Relaxed surfaces of CoRu3 (P63/mmc)

Miller indices refer to the conventional cell with roughly a = 5.3 Å, c = 4.2 Å. A slab's termination, or an adsorbate's site, needn't be the most stable one. Unless it was free, the lattice is the bulk crystal's, which may come from another functional.

A (0001) slab (12 Co and 36 Ru atoms), relaxed in RPBE:
48
Lattice="5.3569 0 0 0 9.2846 0 0 0 25.0008" pbc="T T F"
Ru 1.32 0.762 7.253
Ru 4.037 0.762 7.253
Co 0 3.093 7.299
Ru 2.678 3.12 7.25
Ru 1.359 5.404 7.253
Ru 3.998 5.404 7.253
Co 2.678 7.736 7.299
Ru 0 7.762 7.25
Co 2.678 1.547 9.322
Ru 0 1.583 9.308
Ru 1.308 3.85 9.308
Ru 4.048 3.85 9.308
Co 0 6.189 9.322
Ru 2.678 6.225 9.308
Ru 1.37 8.493 9.308
Ru 3.987 8.493 9.308
Ru 1.366 0.788 11.438
Ru 3.991 0.788 11.438
Co 0 3.095 11.438
Ru 2.678 3.063 11.437
Ru 1.313 5.431 11.438
Ru 4.044 5.431 11.438
Ru 0 7.705 11.437
Co 2.678 7.737 11.438
Co 2.678 1.547 13.563
Ru 0 1.579 13.563
Ru 1.313 3.854 13.563
Ru 4.044 3.854 13.563
Co 0 6.19 13.563
Ru 2.678 6.222 13.563
Ru 1.366 8.496 13.563
Ru 3.991 8.496 13.563
Ru 1.37 0.792 15.693
Ru 3.987 0.792 15.693
Co 0 3.096 15.678
Ru 2.678 3.059 15.693
Ru 1.308 5.434 15.693
Ru 4.048 5.434 15.693
Ru 0 7.702 15.693
Co 2.678 7.738 15.678
Co 2.678 1.549 17.702
Ru 1.359 3.881 17.748
Ru 3.998 3.881 17.748
Co 0 6.191 17.702
Ru 1.32 8.523 17.748
Ru 4.037 8.523 17.748
Ru 0 1.523 17.75
Ru 2.678 6.165 17.75

A (0001) slab with H added as an adsorbate (24 Co, 1 H and 72 Ru atoms), relaxed in RPBE with the first 48 atoms held:
97
Lattice="-10.7138 0 0 -5.3569 -9.2846 0 0 0 25.0008" pbc="T T F"
Ru -14.751 -8.523 6.003
Ru -12.033 -8.523 6.003
Ru -9.394 -8.523 6.003
Ru -6.677 -8.523 6.003
Ru -13.392 -6.165 6
Co -10.714 -6.191 6.049
Ru -8.035 -6.165 6
Co -5.357 -6.191 6.049
Ru -12.073 -3.881 6.003
Ru -9.355 -3.881 6.003
Ru -6.716 -3.881 6.003
Ru -3.998 -3.881 6.003
Ru -10.714 -1.523 6
Co -8.035 -1.549 6.049
Ru -5.357 -1.523 6
Co -2.678 -1.549 6.049
Co -13.392 -7.738 8.072
Ru -10.714 -7.702 8.058
Co -8.035 -7.738 8.072
Ru -5.357 -7.702 8.058
Ru -12.022 -5.434 8.058
Ru -9.405 -5.434 8.058
Ru -6.665 -5.434 8.058
Ru -4.048 -5.434 8.058
Co -10.714 -3.096 8.072
Ru -8.035 -3.059 8.058
Co -5.357 -3.096 8.072
Ru -2.678 -3.059 8.058
Ru -9.344 -0.792 8.058
Ru -6.727 -0.792 8.058
Ru -3.987 -0.792 8.058
Ru -1.37 -0.792 8.058
Ru -14.705 -8.496 10.188
Ru -12.079 -8.496 10.188
Ru -9.348 -8.496 10.188
Ru -6.723 -8.496 10.188
Ru -13.392 -6.222 10.187
Co -10.714 -6.19 10.188
Ru -8.035 -6.222 10.187
Co -5.357 -6.19 10.188
Ru -12.027 -3.854 10.188
Ru -9.401 -3.854 10.188
Ru -6.67 -3.854 10.188
Ru -4.044 -3.854 10.188
Ru -10.714 -1.579 10.187
Ru -5.357 -1.579 10.187
Co -8.035 -1.547 10.188
Co -2.678 -1.547 10.188
Co -13.396 -7.74 12.311
Ru -10.714 -7.706 12.307
Co -8.032 -7.74 12.311
Ru -5.357 -7.707 12.312
Ru -12.026 -5.432 12.308
Ru -9.401 -5.432 12.308
Ru -6.669 -5.432 12.308
Ru -4.045 -5.432 12.308
Co -10.714 -3.091 12.311
Ru -8.035 -3.064 12.308
Co -5.357 -3.096 12.308
Ru -2.679 -3.064 12.308
Ru -9.348 -0.79 12.312
Ru -6.723 -0.79 12.308
Ru -3.991 -0.79 12.308
Ru -1.366 -0.79 12.312
Ru -14.7 -8.494 14.442
Ru -12.083 -8.492 14.435
Ru -9.344 -8.492 14.435
Ru -6.727 -8.494 14.442
Ru -13.39 -6.226 14.435
Co -10.714 -6.191 14.422
Ru -8.037 -6.226 14.435
Co -5.357 -6.19 14.428
Ru -12.021 -3.853 14.435
Ru -9.406 -3.853 14.435
Ru -6.665 -3.851 14.437
Ru -4.049 -3.851 14.437
Ru -10.714 -1.584 14.443
Ru -5.357 -1.584 14.437
Co -8.034 -1.549 14.427
Co -2.68 -1.549 14.427
Co -13.382 -7.731 16.443
Co -8.046 -7.731 16.443
Co -10.714 -3.107 16.443
Co -5.357 -3.095 16.444
Ru -10.714 -7.761 16.49
Ru -5.357 -7.717 16.495
Ru -12.073 -5.405 16.49
Ru -9.355 -5.405 16.49
Ru -6.718 -5.41 16.486
Ru -3.996 -5.41 16.487
Ru -8.04 -3.119 16.487
Ru -2.673 -3.118 16.487
Ru -9.356 -0.785 16.495
Ru -6.679 -0.759 16.487
Ru -4.034 -0.759 16.487
Ru -1.357 -0.785 16.495
H 0 0.001 17.584

A (0001) slab with H added as an adsorbate (24 Co, 1 H and 72 Ru atoms), relaxed in RPBE with the first 48 atoms held:
97
Lattice="-10.7138 0 0 -5.3569 -9.2846 0 0 0 25.0008" pbc="T T F"
Ru -14.751 -8.523 6.003
Ru -12.033 -8.523 6.003
Ru -9.394 -8.523 6.003
Ru -6.677 -8.523 6.003
Ru -13.392 -6.165 6
Co -10.714 -6.191 6.049
Ru -8.035 -6.165 6
Co -5.357 -6.191 6.049
Ru -12.073 -3.881 6.003
Ru -9.355 -3.881 6.003
Ru -6.716 -3.881 6.003
Ru -3.998 -3.881 6.003
Ru -10.714 -1.523 6
Co -8.035 -1.549 6.049
Ru -5.357 -1.523 6
Co -2.678 -1.549 6.049
Co -13.392 -7.738 8.072
Ru -10.714 -7.702 8.058
Co -8.035 -7.738 8.072
Ru -5.357 -7.702 8.058
Ru -12.022 -5.434 8.058
Ru -9.405 -5.434 8.058
Ru -6.665 -5.434 8.058
Ru -4.048 -5.434 8.058
Co -10.714 -3.096 8.072
Ru -8.035 -3.059 8.058
Co -5.357 -3.096 8.072
Ru -2.678 -3.059 8.058
Ru -9.344 -0.792 8.058
Ru -6.727 -0.792 8.058
Ru -3.987 -0.792 8.058
Ru -1.37 -0.792 8.058
Ru -14.705 -8.496 10.188
Ru -12.079 -8.496 10.188
Ru -9.348 -8.496 10.188
Ru -6.723 -8.496 10.188
Ru -13.392 -6.222 10.187
Co -10.714 -6.19 10.188
Ru -8.035 -6.222 10.187
Co -5.357 -6.19 10.188
Ru -12.027 -3.854 10.188
Ru -9.401 -3.854 10.188
Ru -6.67 -3.854 10.188
Ru -4.044 -3.854 10.188
Ru -10.714 -1.579 10.187
Ru -5.357 -1.579 10.187
Co -8.035 -1.547 10.188
Co -2.678 -1.547 10.188
Co -13.392 -7.738 12.308
Ru -10.715 -7.707 12.306
Co -8.033 -7.738 12.306
Ru -5.358 -7.707 12.308
Ru -12.027 -5.433 12.306
Ru -9.402 -5.432 12.31
Ru -6.669 -5.431 12.309
Ru -4.046 -5.431 12.312
Co -10.712 -3.093 12.306
Ru -8.034 -3.064 12.308
Co -5.355 -3.095 12.316
Ru -2.679 -3.065 12.313
Ru -9.349 -0.791 12.308
Ru -6.722 -0.792 12.312
Ru -3.992 -0.79 12.313
Ru -1.368 -0.791 12.311
Ru -14.704 -8.496 14.435
Ru -12.085 -8.494 14.435
Ru -9.346 -8.486 14.431
Ru -6.729 -8.495 14.438
Ru -13.392 -6.228 14.435
Co -10.717 -6.193 14.427
Ru -8.034 -6.226 14.44
Co -5.36 -6.192 14.425
Ru -12.016 -3.858 14.431
Ru -9.404 -3.85 14.44
Ru -6.665 -3.852 14.442
Ru -4.045 -3.854 14.444
Ru -10.716 -1.586 14.438
Co -8.038 -1.55 14.425
Ru -5.357 -1.58 14.444
Co -2.68 -1.549 14.431
Co -13.394 -7.738 16.441
Co -8.035 -7.743 16.445
Co -10.718 -3.093 16.445
Ru -10.715 -7.762 16.49
Ru -5.359 -7.761 16.49
Ru -12.073 -5.406 16.489
Ru -9.357 -5.406 16.494
Ru -6.719 -5.415 16.492
Ru -4.001 -5.429 16.488
Ru -8.045 -3.117 16.492
Co -5.347 -3.09 16.466
Ru -2.671 -3.135 16.517
Ru -9.395 -0.765 16.489
Ru -6.699 -0.754 16.488
Ru -1.315 -0.76 16.491
Ru -4.048 -0.748 16.516
H -4.138 -2.39 17.5

A (0001) slab with H added as an adsorbate (24 Co, 1 H and 72 Ru atoms), relaxed in RPBE with the first 48 atoms held:
97
Lattice="-10.7138 0 0 -5.3569 -9.2846 0 0 0 25.0008" pbc="T T F"
Ru -14.751 -8.523 6.003
Ru -12.033 -8.523 6.003
Ru -9.394 -8.523 6.003
Ru -6.677 -8.523 6.003
Ru -13.392 -6.165 6
Co -10.714 -6.191 6.049
Ru -8.035 -6.165 6
Co -5.357 -6.191 6.049
Ru -12.073 -3.881 6.003
Ru -9.355 -3.881 6.003
Ru -6.716 -3.881 6.003
Ru -3.998 -3.881 6.003
Ru -10.714 -1.523 6
Co -8.035 -1.549 6.049
Ru -5.357 -1.523 6
Co -2.678 -1.549 6.049
Co -13.392 -7.738 8.072
Ru -10.714 -7.702 8.058
Co -8.035 -7.738 8.072
Ru -5.357 -7.702 8.058
Ru -12.022 -5.434 8.058
Ru -9.405 -5.434 8.058
Ru -6.665 -5.434 8.058
Ru -4.048 -5.434 8.058
Co -10.714 -3.096 8.072
Ru -8.035 -3.059 8.058
Co -5.357 -3.096 8.072
Ru -2.678 -3.059 8.058
Ru -9.344 -0.792 8.058
Ru -6.727 -0.792 8.058
Ru -3.987 -0.792 8.058
Ru -1.37 -0.792 8.058
Ru -14.705 -8.496 10.188
Ru -12.079 -8.496 10.188
Ru -9.348 -8.496 10.188
Ru -6.723 -8.496 10.188
Ru -13.392 -6.222 10.187
Co -10.714 -6.19 10.188
Ru -8.035 -6.222 10.187
Co -5.357 -6.19 10.188
Ru -12.027 -3.854 10.188
Ru -9.401 -3.854 10.188
Ru -6.67 -3.854 10.188
Ru -4.044 -3.854 10.188
Ru -10.714 -1.579 10.187
Ru -5.357 -1.579 10.187
Co -8.035 -1.547 10.188
Co -2.678 -1.547 10.188
Co -13.393 -7.737 12.308
Ru -10.713 -7.706 12.308
Co -8.035 -7.738 12.306
Ru -5.357 -7.706 12.308
Ru -12.027 -5.432 12.309
Ru -9.401 -5.433 12.308
Ru -6.669 -5.432 12.308
Ru -4.045 -5.432 12.314
Co -10.715 -3.096 12.308
Ru -8.033 -3.065 12.308
Co -5.356 -3.096 12.315
Ru -2.68 -3.064 12.314
Ru -9.347 -0.791 12.308
Ru -6.721 -0.792 12.308
Ru -3.991 -0.79 12.308
Ru -1.366 -0.79 12.308
Ru -14.7 -8.496 14.434
Ru -12.083 -8.497 14.436
Ru -9.342 -8.494 14.439
Ru -6.726 -8.495 14.437
Ru -13.391 -6.23 14.431
Co -10.719 -6.188 14.431
Ru -8.035 -6.228 14.439
Co -5.358 -6.194 14.425
Ru -12.019 -3.852 14.431
Ru -9.403 -3.851 14.436
Ru -6.665 -3.852 14.439
Ru -4.044 -3.855 14.438
Ru -10.712 -1.584 14.434
Ru -5.357 -1.585 14.439
Co -8.033 -1.55 14.423
Co -2.677 -1.546 14.425
Co -13.394 -7.734 16.44
Co -8.032 -7.74 16.444
Co -10.718 -3.096 16.44
Ru -10.717 -7.757 16.49
Ru -5.348 -7.757 16.487
Ru -12.057 -5.415 16.481
Ru -9.361 -5.405 16.489
Ru -6.729 -5.414 16.487
Ru -4.018 -5.427 16.513
Ru -8.038 -3.119 16.488
Co -5.352 -3.099 16.469
Ru -2.669 -3.091 16.513
Ru -9.392 -0.764 16.488
Ru -6.678 -0.761 16.488
Ru -1.319 -0.773 16.487
Ru -4.037 -0.748 16.487
H -4.114 -3.815 17.505

A (0001) slab with H added as an adsorbate (24 Co, 1 H and 72 Ru atoms), relaxed in RPBE with the first 48 atoms held:
97
Lattice="-10.7138 0 0 -5.3569 -9.2846 0 0 0 25.0008" pbc="T T F"
Ru -14.751 -8.523 6.003
Ru -12.033 -8.523 6.003
Ru -9.394 -8.523 6.003
Ru -6.677 -8.523 6.003
Ru -13.392 -6.165 6
Co -10.714 -6.191 6.049
Ru -8.035 -6.165 6
Co -5.357 -6.191 6.049
Ru -12.073 -3.881 6.003
Ru -9.355 -3.881 6.003
Ru -6.716 -3.881 6.003
Ru -3.998 -3.881 6.003
Ru -10.714 -1.523 6
Co -8.035 -1.549 6.049
Ru -5.357 -1.523 6
Co -2.678 -1.549 6.049
Co -13.392 -7.738 8.072
Ru -10.714 -7.702 8.058
Co -8.035 -7.738 8.072
Ru -5.357 -7.702 8.058
Ru -12.022 -5.434 8.058
Ru -9.405 -5.434 8.058
Ru -6.665 -5.434 8.058
Ru -4.048 -5.434 8.058
Co -10.714 -3.096 8.072
Ru -8.035 -3.059 8.058
Co -5.357 -3.096 8.072
Ru -2.678 -3.059 8.058
Ru -9.344 -0.792 8.058
Ru -6.727 -0.792 8.058
Ru -3.987 -0.792 8.058
Ru -1.37 -0.792 8.058
Ru -14.705 -8.496 10.188
Ru -12.079 -8.496 10.188
Ru -9.348 -8.496 10.188
Ru -6.723 -8.496 10.188
Ru -13.392 -6.222 10.187
Co -10.714 -6.19 10.188
Ru -8.035 -6.222 10.187
Co -5.357 -6.19 10.188
Ru -12.027 -3.854 10.188
Ru -9.401 -3.854 10.188
Ru -6.67 -3.854 10.188
Ru -4.044 -3.854 10.188
Ru -10.714 -1.579 10.187
Ru -5.357 -1.579 10.187
Co -8.035 -1.547 10.188
Co -2.678 -1.547 10.188
Co -13.392 -7.737 12.307
Ru -10.714 -7.708 12.311
Co -8.036 -7.737 12.307
Ru -5.357 -7.707 12.308
Ru -12.027 -5.431 12.311
Ru -9.4 -5.431 12.311
Ru -6.669 -5.431 12.308
Ru -4.045 -5.431 12.308
Co -10.714 -3.096 12.307
Ru -8.034 -3.064 12.308
Co -5.357 -3.095 12.314
Ru -2.68 -3.064 12.308
Ru -9.348 -0.79 12.308
Ru -6.722 -0.791 12.308
Ru -3.992 -0.791 12.308
Ru -1.366 -0.79 12.308
Ru -14.701 -8.494 14.438
Ru -12.086 -8.497 14.445
Ru -9.341 -8.497 14.445
Ru -6.727 -8.494 14.438
Ru -13.396 -6.227 14.445
Co -10.714 -6.19 14.429
Ru -8.031 -6.227 14.445
Co -5.357 -6.191 14.423
Ru -6.67 -3.855 14.438
Ru -4.044 -3.855 14.438
Ru -12.024 -3.848 14.445
Ru -9.404 -3.848 14.445
Ru -10.714 -1.584 14.438
Ru -5.357 -1.578 14.438
Co -8.036 -1.548 14.423
Co -2.678 -1.548 14.423
Co -13.394 -7.739 16.448
Co -8.033 -7.739 16.448
Co -10.714 -3.093 16.448
Co -5.357 -3.094 16.447
Ru -10.714 -7.757 16.495
Ru -5.357 -7.759 16.492
Ru -12.07 -5.407 16.495
Ru -9.358 -5.407 16.495
Ru -6.725 -5.412 16.49
Ru -3.988 -5.412 16.49
Ru -8.046 -3.123 16.49
Ru -2.667 -3.123 16.49
Ru -9.393 -0.763 16.492
Ru -6.678 -0.75 16.49
Ru -4.036 -0.75 16.49
Ru -1.321 -0.763 16.492
H -5.357 -3.078 17.953
